Relaxed structures from a DFT study of the hcp Ti(0001) / bcc Mo(110) junction

They can include metastable forms and reference structures, such as a clean host or a free molecule. Learned potentials proposed many of the starting structures, and made any amorphous part.

The stack (Mo75Ti71), relaxed in r2SCAN under constraints:
146
Lattice="7.7425 0 0 0 13.5482 0 0 0 34" pbc="T T F"
Ti 6.076 0.328 6.5
Ti 1.098 1.295 6.5
Ti 3.863 2.263 6.5
Ti 6.629 3.231 6.5
Ti 1.651 4.199 6.5
Ti 4.417 5.166 6.5
Ti 7.182 6.134 6.5
Ti 2.204 7.102 6.5
Ti 4.97 8.07 6.5
Ti 7.735 9.037 6.5
Ti 2.757 10.005 6.5
Ti 5.523 10.973 6.5
Ti 0.545 11.94 6.5
Ti 3.31 12.908 6.5
Ti 2.773 0.963 8.816
Ti 5.538 1.93 8.816
Ti 0.561 2.898 8.816
Ti 3.326 3.866 8.816
Ti 6.091 4.834 8.816
Ti 1.114 5.801 8.816
Ti 3.879 6.769 8.816
Ti 6.644 7.737 8.816
Ti 1.667 8.704 8.816
Ti 4.432 9.672 8.816
Ti 7.197 10.64 8.816
Ti 2.22 11.608 8.816
Ti 4.985 12.575 8.816
Ti 0.008 13.543 8.816
Ti 6.092 0.362 11.181
Ti 1.127 1.332 11.193
Ti 3.882 2.282 11.201
Ti 6.636 3.252 11.192
Ti 1.648 4.209 11.183
Ti 4.391 5.167 11.186
Ti 7.138 6.13 11.176
Ti 2.168 7.105 11.172
Ti 4.924 8.059 11.155
Ti 7.691 9.028 11.154
Ti 2.729 10.008 11.167
Ti 5.521 10.976 11.188
Ti 0.551 11.935 11.19
Ti 3.316 12.921 11.19
Ti 1.05 5.805 13.446
Ti 6.568 7.744 13.435
Ti 1.595 8.726 13.433
Ti 4.381 9.657 13.407
Ti 0.094 13.542 13.436
Ti 2.848 0.952 13.512
Ti 5.613 1.927 13.548
Ti 3.314 3.825 13.546
Ti 6.046 4.815 13.537
Ti 3.792 6.737 13.457
Ti 7.241 10.622 13.461
Ti 2.317 11.606 13.473
Ti 5.096 12.604 13.456
Ti 0.572 2.891 13.569
Mo 7.052 3.778 15.847
Ti 1.743 4.718 15.825
Ti 7.14 6.462 15.839
Ti 4.703 8.231 15.795
Mo 7.169 9.214 15.798
Mo 1.833 10.15 15.81
Ti 4.505 0.29 15.876
Ti 7.158 1.156 15.874
Ti 2.034 2.116 15.93
Mo 4.559 2.908 15.874
Ti 4.458 5.505 15.887
Ti 2.038 7.438 15.865
Ti 4.379 11.008 15.854
Ti 6.947 11.969 15.864
Ti 1.816 12.888 15.873
Mo 0.601 0.17 18.126
Mo 5.762 2.01 18.123
Mo 0.608 2.912 18.108
Ti 3.226 3.849 18.097
Mo 5.844 4.734 18.115
Mo 0.649 5.63 18.113
Mo 3.229 6.523 18.12
Mo 5.81 7.428 18.099
Mo 0.618 8.322 18.087
Ti 3.221 9.178 18.08
Mo 5.801 10.145 18.091
Mo 0.618 11.012 18.1
Mo 5.775 12.86 18.118
Ti 3.175 1.09 18.18
Ti 3.192 11.916 18.152
Mo 4.504 0.176 20.35
Mo 7.087 1.103 20.344
Mo 4.515 2.902 20.34
Mo 7.077 3.82 20.327
Mo 4.495 5.617 20.325
Mo 7.086 6.531 20.325
Mo 1.929 7.439 20.317
Mo 4.519 8.326 20.348
Mo 7.084 9.232 20.325
Mo 1.908 10.137 20.336
Mo 4.497 11.011 20.338
Mo 7.074 11.933 20.336
Mo 1.909 12.849 20.349
Mo 1.92 2.027 20.352
Mo 1.906 4.724 20.353
Mo 0.634 5.617 22.546
Mo 5.79 7.43 22.549
Mo 0.625 0.194 22.555
Mo 3.21 1.101 22.571
Mo 5.792 2.011 22.554
Mo 0.632 2.903 22.56
Mo 3.215 3.819 22.57
Mo 5.8 4.721 22.558
Mo 3.211 6.523 22.561
Mo 0.624 8.325 22.56
Mo 3.206 9.227 22.569
Mo 5.788 10.141 22.56
Mo 0.625 11.03 22.557
Mo 3.206 11.938 22.572
Mo 5.79 12.846 22.553
Mo 4.501 0.2 24.793
Mo 7.082 1.103 24.793
Mo 1.92 2.006 24.793
Mo 4.501 2.91 24.793
Mo 7.082 3.813 24.793
Mo 1.92 4.716 24.793
Mo 4.501 5.619 24.793
Mo 7.082 6.523 24.793
Mo 1.92 7.426 24.793
Mo 4.501 8.329 24.793
Mo 7.082 9.232 24.793
Mo 1.92 10.135 24.793
Mo 4.501 11.039 24.793
Mo 7.082 11.942 24.793
Mo 1.92 12.845 24.793
Mo 0.629 0.2 27.025
Mo 3.21 1.103 27.025
Mo 5.791 2.006 27.025
Mo 0.629 2.91 27.025
Mo 3.21 3.813 27.025
Mo 5.791 4.716 27.025
Mo 0.629 5.619 27.025
Mo 3.21 6.523 27.025
Mo 5.791 7.426 27.025
Mo 0.629 8.329 27.025
Mo 3.21 9.232 27.025
Mo 5.791 10.135 27.025
Mo 0.629 11.039 27.025
Mo 3.21 11.942 27.025
Mo 5.791 12.845 27.025

The stack (Mo75Ti71), relaxed in r2SCAN under constraints:
146
Lattice="7.7425 0 0 0 13.5482 0 0 0 34" pbc="T T F"
Ti 6.076 0.328 6.5
Ti 1.098 1.295 6.5
Ti 3.863 2.263 6.5
Ti 6.629 3.231 6.5
Ti 1.651 4.199 6.5
Ti 4.417 5.166 6.5
Ti 7.182 6.134 6.5
Ti 2.204 7.102 6.5
Ti 4.97 8.07 6.5
Ti 7.735 9.037 6.5
Ti 2.757 10.005 6.5
Ti 5.523 10.973 6.5
Ti 0.545 11.94 6.5
Ti 3.31 12.908 6.5
Ti 2.773 0.963 8.816
Ti 5.538 1.93 8.816
Ti 0.561 2.898 8.816
Ti 3.326 3.866 8.816
Ti 6.091 4.834 8.816
Ti 1.114 5.801 8.816
Ti 3.879 6.769 8.816
Ti 6.644 7.737 8.816
Ti 1.667 8.704 8.816
Ti 4.432 9.672 8.816
Ti 7.197 10.64 8.816
Ti 2.22 11.608 8.816
Ti 4.985 12.575 8.816
Ti 0.008 13.543 8.816
Ti 6.11 0.36 11.212
Ti 1.133 1.302 11.181
Ti 3.876 2.306 11.186
Ti 6.615 3.253 11.17
Ti 1.645 4.22 11.175
Ti 4.372 5.174 11.177
Ti 7.145 6.13 11.158
Ti 2.149 7.093 11.167
Ti 4.912 8.049 11.155
Ti 7.678 9.031 11.167
Ti 2.715 10.002 11.192
Ti 5.521 11.013 11.218
Ti 0.578 11.972 11.18
Ti 3.371 12.928 11.198
Ti 0.56 2.891 13.407
Ti 6.503 7.734 13.417
Ti 1.564 8.65 13.417
Ti 4.444 9.649 13.449
Ti 7.333 10.676 13.436
Ti 0.157 0.007 13.483
Ti 2.868 0.991 13.493
Ti 5.569 1.962 13.519
Ti 5.974 4.827 13.476
Ti 1.006 5.747 13.489
Ti 3.764 6.783 13.471
Ti 2.363 11.644 13.455
Ti 3.236 3.831 13.578
Ti 5.166 12.645 13.574
Ti 6.933 6.405 15.74
Mo 4.364 2.799 15.839
Mo 1.82 4.639 15.831
Ti 4.36 5.485 15.843
Mo 4.336 8.265 15.831
Ti 6.817 9.119 15.812
Ti 1.697 10.089 15.842
Mo 4.274 0.206 15.861
Ti 6.721 0.951 15.908
Ti 1.727 2.049 15.872
Ti 6.936 3.714 15.881
Ti 1.867 7.25 15.905
Ti 4.31 11.035 15.895
Ti 7.066 11.835 15.916
Ti 1.911 12.831 15.858
Ti 0.485 0.143 18.131
Mo 3.064 1.013 18.111
Mo 5.611 1.968 18.123
Mo 0.457 2.823 18.138
Mo 3.049 3.76 18.057
Mo 5.631 4.66 18.118
Ti 0.501 5.524 18.084
Mo 3.084 6.459 18.14
Mo 5.654 7.326 18.084
Mo 0.474 8.271 18.104
Mo 3.047 9.141 18.093
Ti 5.625 10.022 18.141
Mo 0.469 10.955 18.132
Mo 3.024 11.829 18.136
Ti 5.588 12.798 18.106
Mo 1.75 1.942 20.32
Mo 4.34 2.835 20.336
Mo 6.925 3.751 20.316
Mo 4.335 5.54 20.319
Mo 6.916 6.451 20.344
Mo 1.754 7.34 20.316
Mo 4.338 8.265 20.326
Mo 1.752 10.051 20.34
Mo 4.335 10.973 20.345
Mo 6.927 11.857 20.336
Mo 4.321 0.134 20.354
Mo 6.9 1.014 20.362
Mo 1.769 4.641 20.355
Mo 6.922 9.139 20.356
Mo 1.764 12.772 20.362
Mo 0.468 0.13 22.565
Mo 3.054 1.029 22.56
Mo 5.633 1.937 22.552
Mo 0.472 2.833 22.566
Mo 3.047 3.74 22.551
Mo 5.629 4.638 22.563
Mo 0.467 5.545 22.557
Mo 3.05 6.454 22.564
Mo 5.627 7.341 22.559
Mo 0.463 8.26 22.56
Mo 3.042 9.152 22.561
Mo 5.624 10.057 22.567
Mo 0.463 10.962 22.564
Mo 3.041 11.863 22.556
Mo 5.624 12.766 22.581
Mo 4.337 0.126 24.795
Mo 6.918 1.029 24.795
Mo 1.757 1.932 24.795
Mo 4.337 2.835 24.795
Mo 6.918 3.738 24.795
Mo 1.757 4.642 24.795
Mo 4.337 5.545 24.795
Mo 6.918 6.448 24.795
Mo 1.757 7.351 24.795
Mo 4.337 8.255 24.795
Mo 6.918 9.158 24.795
Mo 1.757 10.061 24.795
Mo 4.337 10.964 24.795
Mo 6.918 11.867 24.795
Mo 1.757 12.771 24.795
Mo 0.466 0.126 27.027
Mo 3.047 1.029 27.027
Mo 5.628 1.932 27.027
Mo 0.466 2.835 27.027
Mo 3.047 3.738 27.027
Mo 5.628 4.642 27.027
Mo 0.466 5.545 27.027
Mo 3.047 6.448 27.027
Mo 5.628 7.351 27.027
Mo 0.466 8.255 27.027
Mo 3.047 9.158 27.027
Mo 5.628 10.061 27.027
Mo 0.466 10.964 27.027
Mo 3.047 11.867 27.027
Mo 5.628 12.771 27.027

The stack (Mo75Ti71), relaxed in r2SCAN under constraints:
146
Lattice="7.7425 0 0 0 13.5482 0 0 0 34" pbc="T T F"
Ti 6.076 0.328 6.5
Ti 1.098 1.295 6.5
Ti 3.863 2.263 6.5
Ti 6.629 3.231 6.5
Ti 1.651 4.199 6.5
Ti 4.417 5.166 6.5
Ti 7.182 6.134 6.5
Ti 2.204 7.102 6.5
Ti 4.97 8.07 6.5
Ti 7.735 9.037 6.5
Ti 2.757 10.005 6.5
Ti 5.523 10.973 6.5
Ti 0.545 11.94 6.5
Ti 3.31 12.908 6.5
Ti 2.773 0.963 8.816
Ti 5.538 1.93 8.816
Ti 0.561 2.898 8.816
Ti 3.326 3.866 8.816
Ti 6.091 4.834 8.816
Ti 1.114 5.801 8.816
Ti 3.879 6.769 8.816
Ti 6.644 7.737 8.816
Ti 1.667 8.704 8.816
Ti 4.432 9.672 8.816
Ti 7.197 10.64 8.816
Ti 2.22 11.608 8.816
Ti 4.985 12.575 8.816
Ti 0.008 13.543 8.816
Ti 6.129 0.342 11.179
Ti 1.143 1.334 11.198
Ti 3.876 2.262 11.167
Ti 6.625 3.24 11.18
Ti 1.601 4.22 11.186
Ti 4.387 5.171 11.172
Ti 7.132 6.123 11.151
Ti 2.15 7.07 11.152
Ti 4.878 8.035 11.184
Ti 7.653 9.011 11.182
Ti 2.732 10.039 11.195
Ti 5.543 11.008 11.177
Ti 0.604 11.944 11.178
Ti 3.349 12.942 11.208
Ti 5.579 1.92 13.438
Ti 3.265 3.85 13.421
Ti 6.458 7.614 13.431
Ti 1.66 8.698 13.401
Ti 4.517 9.698 13.393
Ti 7.334 10.679 13.405
Ti 5.972 4.781 13.489
Ti 0.936 5.818 13.499
Ti 3.709 6.675 13.492
Ti 2.421 11.676 13.546
Ti 5.16 12.622 13.515
Ti 0.183 13.527 13.484
Ti 2.863 0.969 13.567
Ti 0.528 2.862 13.563
Ti 7.127 8.975 15.637
Ti 6.822 0.931 15.827
Mo 1.627 1.85 15.833
Ti 4.174 2.686 15.828
Mo 4.368 5.439 15.819
Ti 1.85 7.277 15.8
Ti 4.219 11.048 15.827
Mo 4.21 0.043 15.85
Ti 6.832 3.601 15.939
Ti 1.775 4.513 15.852
Ti 6.943 6.29 15.896
Ti 4.486 8.129 15.901
Ti 1.712 10.108 15.891
Ti 6.858 11.79 15.851
Mo 1.634 12.766 15.876
Mo 0.396 0.046 18.11
Mo 2.98 0.952 18.079
Ti 5.584 1.862 18.13
Mo 0.443 2.745 18.105
Mo 3.018 3.635 18.121
Mo 5.582 4.581 18.093
Mo 0.466 5.434 18.109
Mo 3.049 6.381 18.073
Mo 5.622 7.248 18.132
Ti 0.461 8.149 18.095
Mo 3.031 9.093 18.102
Ti 5.59 9.969 18.092
Mo 2.997 11.788 18.129
Mo 5.551 12.695 18.092
Ti 0.446 10.941 18.168
Mo 4.302 0.053 20.328
Mo 1.709 1.851 20.334
Mo 4.281 2.759 20.337
Mo 6.869 3.653 20.337
Mo 1.716 4.571 20.312
Mo 4.297 5.464 20.322
Mo 6.889 6.377 20.308
Mo 1.737 7.262 20.346
Mo 4.318 8.182 20.306
Mo 1.733 9.964 20.346
Mo 1.727 12.695 20.323
Mo 6.88 0.946 20.357
Mo 6.896 9.089 20.358
Mo 4.299 10.89 20.36
Mo 6.871 11.785 20.351
Mo 3.014 3.657 22.548
Mo 5.592 4.568 22.55
Mo 3.007 6.372 22.541
Mo 0.429 0.05 22.557
Mo 3.01 0.948 22.559
Mo 5.592 1.849 22.564
Mo 0.434 2.763 22.555
Mo 0.427 5.463 22.562
Mo 5.585 7.266 22.558
Mo 0.424 8.171 22.558
Mo 3.006 9.079 22.564
Mo 5.589 9.973 22.562
Mo 0.437 10.894 22.566
Mo 3.017 11.787 22.554
Mo 5.595 12.687 22.564
Mo 4.299 0.046 24.79
Mo 6.88 0.949 24.79
Mo 1.718 1.852 24.79
Mo 4.299 2.756 24.79
Mo 6.88 3.659 24.79
Mo 1.718 4.562 24.79
Mo 4.299 5.465 24.79
Mo 6.88 6.368 24.79
Mo 1.718 7.272 24.79
Mo 4.299 8.175 24.79
Mo 6.88 9.078 24.79
Mo 1.718 9.981 24.79
Mo 4.299 10.884 24.79
Mo 6.88 11.788 24.79
Mo 1.718 12.691 24.79
Mo 0.428 0.046 27.022
Mo 3.009 0.949 27.022
Mo 5.589 1.852 27.022
Mo 0.428 2.756 27.022
Mo 3.009 3.659 27.022
Mo 5.589 4.562 27.022
Mo 0.428 5.465 27.022
Mo 3.009 6.368 27.022
Mo 5.589 7.272 27.022
Mo 0.428 8.175 27.022
Mo 3.009 9.078 27.022
Mo 5.589 9.981 27.022
Mo 0.428 10.884 27.022
Mo 3.009 11.788 27.022
Mo 5.589 12.691 27.022

The stack (Mo75Ti71, net moment 19.5 μB), relaxed in r2SCAN under constraints:
146
Lattice="7.7425 0 0 0 13.5482 0 0 0 34" pbc="T T F"
Ti 6.076 0.328 6.5
Ti 1.098 1.295 6.5
Ti 3.863 2.263 6.5
Ti 6.629 3.231 6.5
Ti 1.651 4.199 6.5
Ti 4.417 5.166 6.5
Ti 7.182 6.134 6.5
Ti 2.204 7.102 6.5
Ti 4.97 8.07 6.5
Ti 7.735 9.037 6.5
Ti 2.757 10.005 6.5
Ti 5.523 10.973 6.5
Ti 0.545 11.94 6.5
Ti 3.31 12.908 6.5
Ti 2.773 0.963 8.816
Ti 5.538 1.93 8.816
Ti 0.561 2.898 8.816
Ti 3.326 3.866 8.816
Ti 6.091 4.834 8.816
Ti 1.114 5.801 8.816
Ti 3.879 6.769 8.816
Ti 6.644 7.737 8.816
Ti 1.667 8.704 8.816
Ti 4.432 9.672 8.816
Ti 7.197 10.64 8.816
Ti 2.22 11.608 8.816
Ti 4.985 12.575 8.816
Ti 0.008 13.543 8.816
Ti 6.119 0.351 11.243
Ti 1.141 1.293 11.206
Ti 3.883 2.308 11.212
Ti 6.625 3.244 11.193
Ti 1.656 4.214 11.205
Ti 4.373 5.172 11.205
Ti 7.152 6.126 11.183
Ti 2.147 7.092 11.194
Ti 4.907 8.047 11.183
Ti 7.681 9.028 11.197
Ti 2.713 9.987 11.221
Ti 5.51 11.004 11.244
Ti 0.574 11.974 11.201
Ti 3.38 12.932 11.223
Ti 0.573 2.879 13.432
Ti 6.504 7.713 13.422
Ti 0.167 0.005 13.51
Ti 2.88 0.99 13.52
Ti 5.576 1.953 13.543
Ti 5.984 4.815 13.49
Ti 1.007 5.734 13.521
Ti 3.762 6.772 13.5
Ti 1.56 8.63 13.464
Ti 4.437 9.634 13.487
Ti 7.325 10.677 13.451
Ti 2.363 11.644 13.464
Ti 3.245 3.825 13.615
Ti 5.168 12.641 13.599
Ti 6.956 6.402 15.789
Ti 6.888 9.097 15.847
Mo 4.3 0.199 15.892
Ti 6.75 0.945 15.938
Ti 1.752 2.042 15.902
Mo 4.388 2.791 15.872
Ti 6.968 3.708 15.909
Mo 1.841 4.628 15.866
Ti 4.382 5.479 15.883
Ti 1.89 7.243 15.943
Mo 4.381 8.246 15.862
Ti 1.755 10.066 15.865
Ti 4.351 11.023 15.93
Ti 7.095 11.825 15.947
Ti 1.937 12.821 15.881
Mo 3.097 1.003 18.143
Mo 3.081 3.75 18.092
Ti 0.534 5.513 18.123
Mo 5.687 7.32 18.124
Mo 0.513 8.263 18.146
Mo 3.086 9.131 18.129
Ti 5.621 12.788 18.137
Ti 0.517 0.131 18.16
Mo 5.644 1.96 18.155
Mo 0.488 2.815 18.171
Mo 5.663 4.652 18.153
Mo 3.118 6.451 18.176
Ti 5.665 10.014 18.173
Mo 0.507 10.946 18.164
Mo 3.058 11.821 18.167
Mo 4.357 0.127 20.387
Mo 6.935 1.006 20.395
Mo 1.784 1.933 20.354
Mo 4.375 2.826 20.37
Mo 6.959 3.743 20.351
Mo 1.803 4.632 20.39
Mo 4.369 5.532 20.356
Mo 6.95 6.443 20.381
Mo 1.789 7.333 20.353
Mo 4.374 8.258 20.361
Mo 6.959 9.133 20.392
Mo 1.789 10.046 20.375
Mo 4.371 10.967 20.379
Mo 6.964 11.851 20.37
Mo 1.8 12.765 20.395
Mo 0.503 0.122 22.598
Mo 3.09 1.02 22.593
Mo 5.667 1.928 22.586
Mo 0.507 2.824 22.599
Mo 3.081 3.731 22.584
Mo 5.664 4.629 22.598
Mo 0.502 5.536 22.591
Mo 3.085 6.446 22.598
Mo 5.662 7.333 22.593
Mo 0.498 8.252 22.594
Mo 3.078 9.145 22.595
Mo 5.659 10.049 22.601
Mo 0.499 10.955 22.598
Mo 3.076 11.856 22.59
Mo 5.66 12.759 22.614
Mo 4.372 0.117 24.828
Mo 6.953 1.02 24.828
Mo 1.791 1.923 24.828
Mo 4.372 2.826 24.828
Mo 6.953 3.729 24.828
Mo 1.791 4.633 24.828
Mo 4.372 5.536 24.828
Mo 6.953 6.439 24.828
Mo 1.791 7.342 24.828
Mo 4.372 8.245 24.828
Mo 6.953 9.149 24.828
Mo 1.791 10.052 24.828
Mo 4.372 10.955 24.828
Mo 6.953 11.858 24.828
Mo 1.791 12.762 24.828
Mo 0.501 0.117 27.06
Mo 3.081 1.02 27.06
Mo 5.662 1.923 27.06
Mo 0.501 2.826 27.06
Mo 3.081 3.729 27.06
Mo 5.662 4.633 27.06
Mo 0.501 5.536 27.06
Mo 3.081 6.439 27.06
Mo 5.662 7.342 27.06
Mo 0.501 8.245 27.06
Mo 3.081 9.149 27.06
Mo 5.662 10.052 27.06
Mo 0.501 10.955 27.06
Mo 3.081 11.858 27.06
Mo 5.662 12.762 27.06

The stack (Mo75Ti71, net moment 18.2 μB), relaxed in r2SCAN under constraints:
146
Lattice="7.7425 0 0 0 13.5482 0 0 0 34" pbc="T T F"
Ti 6.076 0.328 6.5
Ti 1.098 1.295 6.5
Ti 3.863 2.263 6.5
Ti 6.629 3.231 6.5
Ti 1.651 4.199 6.5
Ti 4.417 5.166 6.5
Ti 7.182 6.134 6.5
Ti 2.204 7.102 6.5
Ti 4.97 8.07 6.5
Ti 7.735 9.037 6.5
Ti 2.757 10.005 6.5
Ti 5.523 10.973 6.5
Ti 0.545 11.94 6.5
Ti 3.31 12.908 6.5
Ti 2.773 0.963 8.816
Ti 5.538 1.93 8.816
Ti 0.561 2.898 8.816
Ti 3.326 3.866 8.816
Ti 6.091 4.834 8.816
Ti 1.114 5.801 8.816
Ti 3.879 6.769 8.816
Ti 6.644 7.737 8.816
Ti 1.667 8.704 8.816
Ti 4.432 9.672 8.816
Ti 7.197 10.64 8.816
Ti 2.22 11.608 8.816
Ti 4.985 12.575 8.816
Ti 0.008 13.543 8.816
Ti 6.101 0.365 11.202
Ti 1.135 1.328 11.217
Ti 3.892 2.279 11.228
Ti 6.646 3.251 11.217
Ti 1.661 4.207 11.207
Ti 4.403 5.165 11.21
Ti 7.146 6.129 11.2
Ti 2.175 7.108 11.195
Ti 4.933 8.061 11.178
Ti 7.7 9.026 11.175
Ti 2.73 10.003 11.192
Ti 5.517 10.965 11.217
Ti 0.547 11.932 11.22
Ti 3.316 12.922 11.213
Ti 4.369 9.648 13.44
Ti 0.103 0.001 13.462
Ti 2.853 0.962 13.529
Ti 1.062 5.803 13.471
Ti 3.806 6.735 13.479
Ti 6.577 7.742 13.457
Ti 1.595 8.725 13.462
Ti 7.226 10.607 13.489
Ti 2.313 11.602 13.49
Ti 5.104 12.608 13.466
Ti 5.625 1.936 13.569
Ti 0.585 2.894 13.588
Ti 3.329 3.824 13.566
Ti 6.062 4.813 13.563
Ti 4.728 8.225 15.827
Mo 7.204 9.206 15.829
Mo 1.875 10.139 15.834
Ti 4.524 0.293 15.899
Ti 7.176 1.146 15.9
Mo 4.578 2.902 15.9
Mo 7.072 3.771 15.874
Ti 1.764 4.707 15.85
Ti 4.48 5.498 15.914
Ti 7.164 6.456 15.866
Ti 2.066 7.429 15.887
Ti 4.436 10.993 15.879
Ti 6.992 11.949 15.902
Ti 1.846 12.88 15.906
Ti 2.053 2.103 15.955
Mo 5.787 2.002 18.149
Mo 0.632 2.902 18.135
Ti 3.25 3.84 18.122
Mo 5.87 4.726 18.142
Mo 0.675 5.621 18.14
Mo 3.255 6.514 18.147
Mo 5.837 7.418 18.129
Mo 0.647 8.314 18.114
Ti 3.25 9.168 18.11
Mo 5.832 10.134 18.124
Mo 0.647 11.003 18.132
Mo 5.8 12.853 18.146
Mo 0.627 0.161 18.153
Ti 3.201 1.079 18.206
Ti 3.223 11.905 18.178
Mo 1.954 7.428 20.345
Mo 4.529 0.166 20.378
Mo 7.112 1.092 20.372
Mo 1.944 2.016 20.38
Mo 4.54 2.891 20.367
Mo 7.101 3.808 20.354
Mo 1.93 4.713 20.38
Mo 4.519 5.606 20.353
Mo 7.111 6.52 20.353
Mo 4.544 8.314 20.377
Mo 7.11 9.22 20.355
Mo 1.934 10.126 20.363
Mo 4.522 11 20.368
Mo 7.099 11.922 20.365
Mo 1.935 12.839 20.378
Mo 0.65 0.184 22.583
Mo 3.236 1.091 22.598
Mo 5.818 2.001 22.582
Mo 0.658 2.892 22.587
Mo 3.24 3.808 22.598
Mo 5.825 4.711 22.586
Mo 0.659 5.606 22.573
Mo 3.237 6.512 22.588
Mo 5.815 7.418 22.577
Mo 0.65 8.314 22.587
Mo 3.231 9.216 22.596
Mo 5.814 10.131 22.588
Mo 0.651 11.02 22.585
Mo 3.232 11.927 22.599
Mo 5.816 12.836 22.581
Mo 4.526 0.189 24.82
Mo 7.107 1.092 24.82
Mo 1.945 1.995 24.82
Mo 4.526 2.898 24.82
Mo 7.107 3.801 24.82
Mo 1.945 4.705 24.82
Mo 4.526 5.608 24.82
Mo 7.107 6.511 24.82
Mo 1.945 7.414 24.82
Mo 4.526 8.317 24.82
Mo 7.107 9.221 24.82
Mo 1.945 10.124 24.82
Mo 4.526 11.027 24.82
Mo 7.107 11.93 24.82
Mo 1.945 12.834 24.82
Mo 0.655 0.189 27.052
Mo 3.236 1.092 27.052
Mo 5.816 1.995 27.052
Mo 0.655 2.898 27.052
Mo 3.236 3.801 27.052
Mo 5.816 4.705 27.052
Mo 0.655 5.608 27.052
Mo 3.236 6.511 27.052
Mo 5.816 7.414 27.052
Mo 0.655 8.317 27.052
Mo 3.236 9.221 27.052
Mo 5.816 10.124 27.052
Mo 0.655 11.027 27.052
Mo 3.236 11.93 27.052
Mo 5.816 12.834 27.052

The stack (Mo75Ti71, net moment 19.2 μB), relaxed in r2SCAN under constraints:
146
Lattice="7.7425 0 0 0 13.5482 0 0 0 34" pbc="T T F"
Ti 6.076 0.328 6.5
Ti 1.098 1.295 6.5
Ti 3.863 2.263 6.5
Ti 6.629 3.231 6.5
Ti 1.651 4.199 6.5
Ti 4.417 5.166 6.5
Ti 7.182 6.134 6.5
Ti 2.204 7.102 6.5
Ti 4.97 8.07 6.5
Ti 7.735 9.037 6.5
Ti 2.757 10.005 6.5
Ti 5.523 10.973 6.5
Ti 0.545 11.94 6.5
Ti 3.31 12.908 6.5
Ti 2.773 0.963 8.816
Ti 5.538 1.93 8.816
Ti 0.561 2.898 8.816
Ti 3.326 3.866 8.816
Ti 6.091 4.834 8.816
Ti 1.114 5.801 8.816
Ti 3.879 6.769 8.816
Ti 6.644 7.737 8.816
Ti 1.667 8.704 8.816
Ti 4.432 9.672 8.816
Ti 7.197 10.64 8.816
Ti 2.22 11.608 8.816
Ti 4.985 12.575 8.816
Ti 0.008 13.543 8.816
Ti 6.134 0.337 11.208
Ti 1.145 1.327 11.225
Ti 3.873 2.261 11.197
Ti 6.631 3.247 11.206
Ti 1.608 4.213 11.203
Ti 4.391 5.173 11.197
Ti 7.14 6.12 11.18
Ti 2.158 7.059 11.188
Ti 4.882 8.037 11.218
Ti 7.667 9.021 11.198
Ti 2.746 10.045 11.211
Ti 5.55 11.004 11.209
Ti 0.61 11.946 11.21
Ti 3.355 12.943 11.24
Ti 6.512 7.648 13.444
Ti 1.662 8.689 13.407
Ti 4.524 9.694 13.448
Ti 7.344 10.668 13.446
Ti 5.566 1.917 13.458
Ti 3.256 3.851 13.45
Ti 5.965 4.783 13.517
Ti 0.947 5.775 13.511
Ti 3.738 6.675 13.527
Ti 5.146 12.618 13.545
Ti 0.175 13.523 13.515
Ti 2.852 0.964 13.599
Ti 0.532 2.853 13.581
Ti 2.411 11.673 13.582
Ti 1.789 7.254 15.824
Ti 6.948 9.054 15.756
Mo 4.178 0.039 15.891
Ti 6.797 0.944 15.861
Mo 1.608 1.843 15.872
Ti 4.147 2.682 15.862
Ti 1.756 4.499 15.895
Mo 4.343 5.42 15.861
Ti 6.903 6.29 15.926
Ti 1.682 10.07 15.915
Ti 4.188 11.042 15.873
Ti 6.818 11.832 15.906
Mo 1.607 12.753 15.911
Ti 6.821 3.589 15.953
Ti 4.382 8.119 15.961
Mo 2.944 0.947 18.121
Mo 0.411 2.734 18.147
Mo 5.548 4.573 18.131
Mo 0.422 5.425 18.149
Mo 3.001 6.367 18.122
Ti 0.405 8.142 18.14
Mo 2.974 9.083 18.146
Mo 5.506 12.695 18.148
Mo 0.362 0.042 18.155
Ti 5.547 1.853 18.176
Mo 2.983 3.627 18.166
Mo 5.57 7.237 18.177
Ti 5.535 9.971 18.152
Ti 0.406 10.934 18.206
Mo 2.953 11.782 18.17
Mo 4.261 0.045 20.374
Mo 6.842 0.94 20.404
Mo 1.671 1.845 20.38
Mo 4.242 2.752 20.382
Mo 6.828 3.646 20.38
Mo 1.673 4.562 20.36
Mo 4.254 5.455 20.37
Mo 6.846 6.369 20.354
Mo 1.692 7.253 20.393
Mo 4.272 8.171 20.355
Mo 6.852 9.08 20.407
Mo 1.688 9.955 20.39
Mo 4.252 10.881 20.408
Mo 6.831 11.778 20.398
Mo 1.686 12.688 20.369
Mo 0.39 0.044 22.602
Mo 2.97 0.941 22.604
Mo 5.552 1.843 22.609
Mo 0.393 2.757 22.601
Mo 2.974 3.65 22.594
Mo 5.551 4.561 22.595
Mo 0.386 5.455 22.607
Mo 2.966 6.366 22.587
Mo 5.544 7.259 22.604
Mo 0.383 8.165 22.604
Mo 2.964 9.072 22.61
Mo 5.548 9.965 22.607
Mo 0.396 10.888 22.612
Mo 2.976 11.78 22.599
Mo 5.555 12.681 22.609
Mo 4.26 0.041 24.835
Mo 6.841 0.944 24.835
Mo 1.68 1.848 24.835
Mo 4.26 2.751 24.835
Mo 6.841 3.654 24.835
Mo 1.68 4.557 24.835
Mo 4.26 5.46 24.835
Mo 6.841 6.364 24.835
Mo 1.68 7.267 24.835
Mo 4.26 8.17 24.835
Mo 6.841 9.073 24.835
Mo 1.68 9.977 24.835
Mo 4.26 10.88 24.835
Mo 6.841 11.783 24.835
Mo 1.68 12.686 24.835
Mo 0.389 0.041 27.067
Mo 2.97 0.944 27.067
Mo 5.551 1.848 27.067
Mo 0.389 2.751 27.067
Mo 2.97 3.654 27.067
Mo 5.551 4.557 27.067
Mo 0.389 5.46 27.067
Mo 2.97 6.364 27.067
Mo 5.551 7.267 27.067
Mo 0.389 8.17 27.067
Mo 2.97 9.073 27.067
Mo 5.551 9.977 27.067
Mo 0.389 10.88 27.067
Mo 2.97 11.783 27.067
Mo 5.551 12.686 27.067
